Relaxed structures: amorphous Ge34Te45Se21

A learned potential made each cell by melting and quenching, and DFT then relaxed it at 0 K.

A cell of the glass, with its volume free (34 Ge, 21 Se and 45 Te atoms), relaxed in r2SCAN+rVV10:
100
Lattice="14.6783 0 0 0 14.6783 0 0 0 14.6783" pbc="T T T"
Te 9.018 11.292 0.103
Ge 12.88 2.816 0.213
Se 5.554 8.677 0.696
Te 14.253 4.962 0.798
Ge 9.972 4.509 1.044
Te 12.187 8.837 1.174
Ge 9.492 8.965 1.331
Te 7.081 1.496 1.474
Te 1.518 8.149 1.494
Te 4.373 4.878 1.614
Te 12.955 12.786 1.572
Se 11.17 2.278 1.776
Ge 3.994 7.425 2.004
Ge 3.142 0.635 2.308
Te 1.784 13.157 2.481
Se 8.095 4.512 2.585
Te 5.774 12.343 2.97
Se 1.68 2.225 3.369
Ge 3.382 11.219 3.594
Te 11.692 11.519 3.636
Te 5.427 0.32 3.665
Ge 2.88 4.266 3.674
Te 8.622 8.593 3.734
Se 11.489 5.814 3.845
Te 0.926 6.066 3.774
Te 9.733 13.478 3.847
Ge 9.116 6.023 4.048
Ge 12.243 3.445 4.077
Se 4.48 8.071 4.285
Te 0.558 9.936 4.8
Ge 2.228 7.897 5.09
Te 13.491 0.363 5.272
Ge 8.186 11.786 5.344
Ge 6.181 3.55 5.376
Te 10.113 2.56 5.595
Se 3.857 4.441 5.794
Ge 10.958 0.098 5.933
Se 3.149 11.653 6.092
Te 7.774 5.622 6.215
Te 14.195 4.076 6.614
Se 10.274 11.17 6.791
Te 7.157 13.866 6.765
Te 14.257 12.902 6.887
Ge 5.198 12.144 7.119
Se 12.716 8.086 7.219
Te 6.458 9.748 7.174
Ge 0.188 9.074 7.266
Se 2.068 7.583 7.435
Te 2.614 0.633 7.532
Ge 12.104 2.641 7.754
Te 6.458 3.027 8.05
Ge 13.2 5.92 8.116
Ge 10.113 13.638 8.212
Ge 8.838 10.22 8.425
Se 9.277 7.88 8.565
Ge 4.094 2.364 8.821
Te 11.032 4.84 8.904
Se 5.628 6.423 8.958
Se 0.312 10.69 9.001
Te 12.722 13.598 9.13
Se 2.564 4.141 9.407
Se 4.752 12.211 9.49
Ge 5.602 8.718 9.576
Te 9.725 1.468 9.697
Ge 12.558 10.862 9.715
Ge 3.183 14.085 9.763
Se 13.959 2.206 10.218
Te 14.675 6.368 10.262
Te 3.442 9.736 10.548
Ge 4.17 5.439 10.588
Te 8.997 11.749 10.604
Se 4.475 1.084 10.836
Ge 9.077 7.568 10.933
Ge 7.042 13.758 10.91
Ge 11.802 1.673 11.214
Se 8.423 5.327 11.22
Te 1.487 13.281 11.511
Ge 14.12 4.208 11.565
Te 11.374 8.301 11.724
Te 7.154 9.237 11.774
Se 5.099 3.899 12.133
Te 3.161 7.338 12.147
Te 13.32 11.527 12.487
Te 11.668 3.95 12.684
Te 0.108 9.14 12.667
Te 8.995 13.963 12.852
Ge 6.967 5.088 13.171
Te 5.636 12.705 13.181
Te 11.898 14.559 13.163
Ge 5.752 7.411 13.307
Te 1.311 4.32 13.448
Ge 6.03 0.724 13.776
Ge 2.99 13.228 13.841
Te 14.436 0.976 13.993
Te 8.496 2.926 13.953
Ge 11.365 6.848 14.022
Te 2.161 10.156 14.208
Te 3.44 1.305 14.461
Se 8.922 7.155 14.539
Ge 11.667 11.152 14.633

A cell of the glass, with its volume free (34 Ge, 21 Se and 45 Te atoms), relaxed in r2SCAN+rVV10:
100
Lattice="14.8375 0 0 0 14.8375 0 0 0 14.8375" pbc="T T T"
Te 6.989 1.667 0.045
Te 14.187 1.924 0.099
Ge 13.307 14.017 0.218
Te 10.198 3.866 0.408
Ge 6.992 13.333 0.594
Ge 6.508 4.25 0.832
Te 1.208 5.691 0.775
Te 6.869 10.541 1.133
Ge 4.274 9.95 1.233
Se 10.696 11.819 1.195
Se 4.364 7.575 1.296
Se 4.261 4.56 1.388
Se 4.686 13.637 1.467
Te 9.411 1.593 2.004
Te 13.292 8.319 2.088
Te 14.451 10.838 2.351
Se 7.814 4.999 2.658
Te 0.968 14.006 2.882
Ge 14.144 1.445 2.968
Te 8.226 13.776 3.03
Se 1.499 2.71 3.215
Te 12.556 4.374 3.159
Ge 0.332 4.813 3.162
Ge 12.06 11.427 3.166
Se 3.171 10.36 3.292
Ge 5.742 14.416 3.409
Te 5.285 2.134 3.589
Te 7.226 9.875 3.895
Ge 8.006 2.919 4.016
Se 11.944 13.63 4.175
Se 0.86 6.513 4.718
Ge 4.972 10.877 4.765
Ge 14.252 13.729 4.932
Te 11.233 9.894 5.043
Te 4.907 6.483 5.118
Te 11.636 5.963 5.168
Ge 1.934 1.182 5.341
Te 4.719 13.355 5.486
Se 14.315 0.988 6.031
Ge 2.613 5.748 6.145
Ge 5.339 3.11 6.151
Se 14.687 11.824 6.273
Te 8.701 12.981 6.296
Ge 11.288 12.136 6.666
Te 7.62 4.855 6.848
Te 8.072 8.715 6.813
Te 2.727 3.252 7.067
Te 4.203 10.177 7.147
Te 6.567 0.991 7.245
Ge 5.576 7.975 7.199
Ge 11.785 4.473 7.329
Te 10.712 2.105 7.557
Te 2.547 14.119 8.044
Se 14.012 4.276 8.113
Ge 14.192 6.761 8.053
Ge 8.231 2.72 8.249
Te 2.065 7.108 8.25
Ge 8.763 6.604 8.371
Ge 0.288 12.902 8.366
Ge 8.442 12.536 8.765
Se 11.005 6.078 8.956
Te 10.236 10.577 9.097
Se 13.511 14.339 9.403
Te 5.118 6.931 9.574
Te 6.049 12.312 9.807
Te 0.13 10.883 10.032
Te 9.861 14.346 10.125
Te 7.661 7.586 10.515
Te 4.774 2.031 10.588
Te 7.714 3.18 10.799
Te 2.669 14.75 10.812
Te 14.323 7.161 10.869
Ge 10.971 12.163 11.108
Ge 11.857 8.345 11.235
Ge 13.448 12.687 11.185
Te 12.091 3.239 11.441
Se 1.321 3.688 11.533
Ge 14.136 4.775 11.963
Ge 0.589 1.249 12.096
Ge 8.495 0.81 12.246
Te 3.409 10.131 12.295
Te 6.444 13.609 12.354
Se 3.387 6.185 12.647
Te 10.738 6.353 12.793
Te 5.991 9.353 12.818
Se 9.442 11.389 12.783
Ge 5.015 1.1 13.029
Se 12.847 9.749 13.158
Se 14.682 13.138 13.151
Te 10.985 14.69 13.711
Se 7.008 5.613 13.782
Te 2.625 0.497 13.935
Ge 11.774 2.314 13.906
Ge 5.128 7.11 13.922
Ge 2.996 4.099 13.98
Ge 10.791 10.129 14.329
Te 13.386 5.718 14.39
Ge 14.552 8.24 14.545
Se 3.003 11.302 14.56
Te 9.413 7.947 14.672

A cell of the glass, with its volume free (34 Ge, 21 Se and 45 Te atoms), relaxed in r2SCAN+rVV10:
100
Lattice="14.8958 0 0 0 14.8958 0 0 0 14.8958" pbc="T T T"
Se 9.087 6.828 0.113
Ge 0.395 13.748 0.4
Ge 12.813 5.884 0.629
Te 3.688 8.551 0.652
Ge 1.909 4.891 0.837
Te 9.291 14.87 0.774
Se 3.535 3.169 1.079
Te 14.389 8.034 1.128
Te 9.301 10.674 1.09
Te 14.415 3.756 1.211
Ge 7.09 7.47 1.429
Te 13.234 14.66 1.692
Ge 10.642 6.496 1.836
Ge 3.945 13.029 1.871
Ge 10.484 12.863 2.247
Se 1.605 13.254 2.401
Te 6.252 5.2 2.74
Se 5.31 14.842 2.717
Te 11.315 8.755 3.118
Ge 3.423 7.927 3.191
Te 9.725 4.686 3.431
Te 2.189 5.567 3.382
Te 4.82 11.177 3.496
Ge 0.11 7.4 3.86
Te 7.691 8.576 4.03
Se 11.296 0.82 4.127
Se 8.646 12.719 4.2
Ge 6.211 13.244 4.23
Ge 5.513 7.075 4.344
Se 1.737 9.203 4.28
Te 13.988 12.401 4.475
Te 12.196 4.741 4.74
Se 7.912 1.62 4.842
Te 0.283 1.616 4.89
Ge 11.625 7.229 5.247
Ge 13.261 14.798 5.227
Te 11.607 11.379 5.328
Ge 9.477 14.762 5.309
Ge 9.221 7.386 5.96
Se 0.101 5.007 6.13
Se 4.478 2.375 6.42
Se 4.535 6.247 6.358
Se 13.247 8.467 6.527
Ge 6.459 1.098 6.659
Te 6.074 13.412 6.883
Te 4.952 10.136 6.96
Te 8.337 5.239 7.082
Ge 0.014 2.843 7.193
Te 9.067 9.491 7.58
Te 0.46 11.284 7.591
Se 1.882 14.466 7.633
Ge 12.568 14.745 7.557
Ge 14.552 6.755 7.684
Te 10.068 14.071 7.746
Ge 6.252 6.432 8.054
Ge 3.272 1.373 8.218
Ge 3.136 12.327 8.18
Te 12.597 2.337 8.274
Te 1.888 7.856 8.421
Ge 6.623 8.9 8.375
Se 7.661 2.045 8.494
Se 1.73 3.082 8.853
Ge 13.818 13.046 8.867
Te 11.194 7.747 9.067
Se 5.461 4.858 9.672
Te 13.311 5.903 9.739
Te 0.264 9.578 9.843
Te 7.562 13.196 10.121
Ge 6.681 0.835 10.255
Te 12.174 11.576 10.317
Se 4.302 0.993 10.366
Se 0.146 14.096 10.628
Te 10.032 4.134 10.708
Te 9.417 6.783 10.986
Te 6.854 9.274 10.964
Te 3.301 11.941 10.958
Ge 5.817 11.696 11.361
Te 14.029 3.109 11.734
Ge 4.659 5.815 11.725
Te 3.833 8.312 11.676
Ge 13.363 13.123 12.04
Te 1.192 7.32 12.186
Te 11.385 14.872 12.24
Te 7.739 2.046 12.311
Te 2.666 4.196 12.314
Ge 11.835 4.186 12.63
Ge 8.763 13.774 13.129
Se 12.469 6.426 13.223
Te 9.61 11.139 13.298
Se 6.093 5.221 13.588
Te 1.402 0.599 13.655
Te 5.707 1.003 13.872
Ge 4.584 3.353 13.863
Ge 14.091 1.953 14.013
Te 14.358 11.677 13.956
Te 6.424 11.754 13.95
Te 3.727 12.609 14.24
Ge 11.713 0.938 14.704
Se 10.921 3.268 14.66
Ge 1.635 7.202 14.742

A cell of the glass, with its volume free (34 Ge, 21 Se and 45 Te atoms), relaxed in r2SCAN+rVV10:
100
Lattice="14.5932 0 0 0 14.5932 0 0 0 14.5932" pbc="T T T"
Ge 9.671 4.722 0.137
Ge 1.932 10.031 0.218
Te 5.175 5.696 0.517
Te 14.315 0.815 0.59
Se 13.799 9.809 0.733
Te 13.321 7.143 0.826
Te 8.923 7.372 0.873
Te 3.396 0.849 1.005
Ge 11.924 1.762 1.071
Ge 10.683 12.951 1.468
Te 12.278 4.31 1.603
Te 5.637 2.335 1.742
Te 1.531 4.06 1.92
Te 1.912 12.1 2.186
Te 6.427 12.53 2.188
Ge 3.416 5.805 2.435
Te 4.624 9.85 2.599
Te 14.109 13.443 2.625
Te 8.793 14.369 2.732
Te 8.258 3.94 2.938
Te 2.373 8.163 2.895
Se 11.165 1.011 3.228
Te 10.94 10.706 3.244
Ge 8.669 6.478 3.317
Ge 10.86 3.824 3.946
Ge 4.722 2.769 4.144
Te 2.344 1.721 4.244
Se 6.916 7.642 4.281
Se 4.296 5.103 4.534
Te 11.117 6.62 4.554
Te 5.172 13.562 4.601
Te 13.414 3.044 4.795
Te 13.269 10.831 4.885
Ge 4.361 11.095 4.978
Te 8.874 10.919 5.118
Te 0.126 7.043 5.703
Te 1.855 10.936 5.897
Te 6.312 2.067 6.053
Ge 6.778 5.882 6.084
Se 0.311 14.53 6.348
Ge 2.695 8.107 6.433
Te 10.865 14.047 6.472
Ge 13.175 12.857 6.579
Ge 11.988 1.801 6.724
Te 9.851 3.377 6.667
Ge 10.266 9.144 6.747
Te 2.336 2.83 6.847
Ge 14.208 4.694 6.949
Ge 11.661 5.331 6.87
Te 6.213 10.644 6.998
Se 3.787 13.872 7.149
Se 4.9 6.782 7.549
Te 8.422 7.427 7.839
Ge 4.517 1.617 8.054
Ge 14.091 8.322 8.145
Ge 5.397 12.725 8.458
Ge 2.021 11.328 8.63
Te 9.974 11.073 8.655
Ge 0.148 0.222 8.78
Ge 6.111 8.504 8.894
Se 7.192 14.24 8.91
Se 11.307 6.55 8.955
Te 13.051 2.184 9.111
Te 2.053 8.676 9.114
Te 13.881 12.194 9.11
Se 6.23 3.958 9.632
Se 2.368 4.597 9.6
Te 13.789 6.06 9.626
Te 9.79 2.671 10.298
Se 1.877 0.684 10.421
Te 4.174 11.897 10.589
Ge 4.389 4.801 10.912
Ge 10.531 9.986 10.913
Ge 9.296 5.807 11.095
Se 9.914 13.799 11.205
Ge 1.767 2.975 11.3
Te 12.956 9 11.345
Ge 7.474 13.835 11.265
Se 5.17 7 11.392
Ge 7.5 3.015 11.461
Te 8.703 8.413 11.931
Ge 11.261 1.267 12.103
Te 6.585 11.541 12.117
Ge 10.517 11.857 12.539
Te 14.219 3.536 12.711
Se 1.429 11.411 12.703
Te 6.422 1.059 12.796
Se 3.619 3.467 12.755
Se 11.21 5.543 12.758
Te 1.632 7.331 12.838
Se 7.646 4.867 12.995
Ge 13.83 10.753 13.093
Se 12.616 12.786 13.09
Ge 4.142 7.47 13.517
Ge 11.117 7.856 13.649
Se 4.644 9.683 14.025
Se 10.023 1.636 14.207
Ge 0.636 5.474 14.374
Te 4.888 13.31 14.545
Te 9.062 11.297 14.589

A cell of the glass, with its volume free (34 Ge, 21 Se and 45 Te atoms), relaxed in r2SCAN+rVV10:
100
Lattice="14.7316 0 0 0 14.7316 0 0 0 14.7316" pbc="T T T"
Ge 2.909 7.777 0.023
Se 11.663 14.712 0.178
Ge 9.323 0.418 0.344
Te 9.355 3.082 0.432
Ge 6.694 3.657 0.599
Se 6.529 11.389 0.599
Te 5.433 1.427 0.851
Te 8.702 7.81 1.044
Te 0.323 14.347 1.22
Ge 11.476 12.587 1.252
Te 1.088 5.972 1.45
Ge 8.563 10.367 1.401
Ge 3.498 3.215 1.652
Ge 6.235 7.473 1.788
Te 2.573 9.832 1.776
Te 13.799 11.765 2.143
Ge 4.94 10.87 2.331
Se 13.363 2.362 2.441
Te 11.59 5.82 2.446
Te 8.328 0.026 2.712
Te 6.134 5.032 2.793
Ge 13.944 4.663 2.976
Ge 10.109 12.957 3.253
Te 4.494 13.224 3.384
Se 8.987 10.905 3.693
Se 2.587 2.509 3.872
Te 11.83 8.185 3.922
Te 5.855 9.007 3.931
Ge 1.563 0.301 4.302
Ge 11.975 1.62 4.331
Te 14.469 7.817 4.728
Te 10.643 3.902 4.862
Te 3.857 5.899 4.963
Te 6.228 2.32 5.158
Te 11.512 13.657 5.342
Te 8.063 6.328 5.397
Se 1.845 10.655 5.364
Te 14.467 5.15 5.511
Te 14.569 12.282 5.522
Ge 3.564 12.31 5.645
Te 14.281 1.797 5.769
Ge 3.957 3.45 6.111
Te 12.096 10.897 6.46
Ge 7.464 3.995 6.691
Te 5.459 10.964 6.816
Te 2.908 14.567 6.93
Te 7.147 13.117 6.955
Te 9.314 10.009 7.129
Ge 5.171 6.86 7.156
Te 9.73 2.679 7.332
Se 11.372 6.347 7.497
Te 2.523 7.134 7.52
Ge 9.213 7.372 7.501
Ge 0.614 13.391 7.87
Te 13.611 0.567 8.205
Te 2.129 2.814 8.276
Te 5.515 4.462 8.386
Ge 12.401 8.389 8.555
Te 2.459 9.681 8.683
Se 13.121 3.783 9.085
Ge 6.396 8.628 9.074
Ge 10.711 4.506 9.249
Ge 6.374 13.34 9.457
Se 8.156 6.968 9.565
Se 7.671 0.693 9.659
Se 14.408 7.417 9.69
Ge 9.678 10.871 9.667
Te 10.988 13.104 9.66
Se 0.796 12.008 9.911
Ge 3.805 13.284 9.959
Ge 1.664 1.888 10.68
Ge 13.804 5.352 10.687
Se 5.11 7.651 10.902
Te 10.991 8.953 10.883
Te 7.397 11.202 10.863
Ge 3.449 9.331 11.085
Ge 9.353 14.594 11.111
Te 10.948 1.923 11.369
Ge 13.692 9.409 11.622
Te 3.81 0.666 11.663
Te 14.186 0.778 11.801
Te 6.86 3.007 11.801
Te 1.425 4.532 11.761
Te 4.276 11.612 12.121
Ge 0.225 13.074 12.06
Ge 9.287 3.518 12.532
Se 9.998 5.811 12.593
Se 1.849 8.469 12.614
Ge 12.411 5.799 12.71
Se 13.206 11.767 13.022
Te 7.974 13.898 13.243
Se 6.173 4.938 13.37
Se 13.067 7.883 13.596
Te 2.024 12.833 14.106
Se 12.883 3.965 14.159
Ge 0.513 4.216 14.296
Se 5.3 7.908 14.379
Ge 0.327 10.644 14.613
Te 1.766 1.945 14.713
Se 10.37 10.948 14.678

A cell of the glass, with its volume free (34 Ge, 21 Se and 45 Te atoms), relaxed in r2SCAN+rVV10:
100
Lattice="14.6833 0 0 0 14.6833 0 0 0 14.6833" pbc="T T T"
Ge 7.081 13.287 0.124
Te 8.427 10.735 0.341
Te 9.83 5.333 0.644
Ge 10.33 12.502 0.874
Se 1.281 12.884 1.32
Ge 13.706 3.751 1.456
Ge 14.181 11.252 1.633
Te 9.268 0.145 1.692
Te 7.148 2.845 2.048
Se 13.586 6.037 2.118
Ge 14.062 0.211 2.184
Se 12.043 2.282 2.334
Te 1.286 2.694 2.302
Te 4.794 4.832 2.344
Te 4.982 8.954 2.444
Te 2.343 6.563 2.514
Ge 11.269 6.158 2.662
Te 0.631 9.22 2.682
Ge 7.284 10.242 2.826
Te 12.196 12.588 2.815
Se 6.096 12.385 2.913
Te 10.922 8.723 3.05
Te 4.215 0.882 3.281
Ge 7.87 13.802 3.663
Ge 5.654 6.885 3.861
Se 7.969 6.666 4.1
Te 1.243 4.314 4.634
Ge 13.157 9.636 4.552
Te 2.785 11.811 4.579
Se 0.18 14.619 4.733
Ge 8.666 8.969 4.779
Ge 6.372 0.68 4.888
Ge 12.334 2.541 4.878
Ge 4.334 3.647 4.896
Te 10.834 4.912 4.96
Ge 0.053 12.018 5.025
Te 9.38 12.253 5.123
Ge 2.591 14.409 5.051
Se 10.272 1.31 5.347
Te 7.052 3.121 5.446
Se 14.149 7.668 5.709
Te 4.379 6.24 6.112
Te 5.963 9.862 6.345
Ge 12.299 6.496 6.618
Ge 11.446 14.266 6.636
Ge 7.408 11.908 6.838
Te 0.887 2.703 6.896
Te 5.935 14.084 7.119
Te 3.186 1.234 7.206
Ge 3.767 11.345 7.163
Te 11.808 10.357 7.303
Te 10.318 8.014 7.419
Ge 6.797 5.871 7.513
Se 2.502 9.196 7.487
Se 14.575 12.045 7.45
Ge 14.378 9.614 8.071
Te 12.524 1.364 8.517
Se 9.682 4.677 8.501
Te 13.591 5.141 8.483
Ge 9.917 13.856 8.645
Te 5.74 3.637 8.657
Se 8.506 1.094 9.209
Te 8.488 11.701 9.167
Ge 10.34 2.533 9.394
Se 6.744 7.571 9.353
Ge 2.883 9.355 9.842
Te 5.03 10.827 10.197
Te 11.961 13.616 10.241
Se 0.821 14.403 10.313
Te 1.295 3.623 10.519
Se 3.007 7.062 10.509
Ge 10.469 5.494 10.613
Te 12.791 6.729 10.551
Te 4.748 0.462 10.906
Te 0.648 10.303 10.959
Ge 5.306 6.785 11.068
Te 5.733 4.229 11.344
Ge 2.263 1.312 11.361
Se 10.878 3.337 11.598
Se 11.101 11.36 11.577
Ge 1.6 12.612 11.666
Ge 4.089 12.739 11.733
Te 8.958 7.32 11.767
Te 8.531 13.802 12.532
Ge 0.843 4.616 12.936
Te 8.199 1.79 13.087
Se 0.259 6.873 13.34
Te 5.905 7.817 13.441
Ge 11.85 12.244 13.614
Te 12.994 14.594 13.702
Se 13.648 3.377 13.798
Te 10.878 7.416 13.766
Te 3.507 9.115 13.85
Ge 0.74 13.625 13.789
Se 3.031 4.632 13.886
Te 2.2 1.077 13.981
Se 13.39 10.524 14.213
Te 4.651 12.169 14.17
Te 5.886 1.614 14.539
Ge 2.339 6.846 14.554
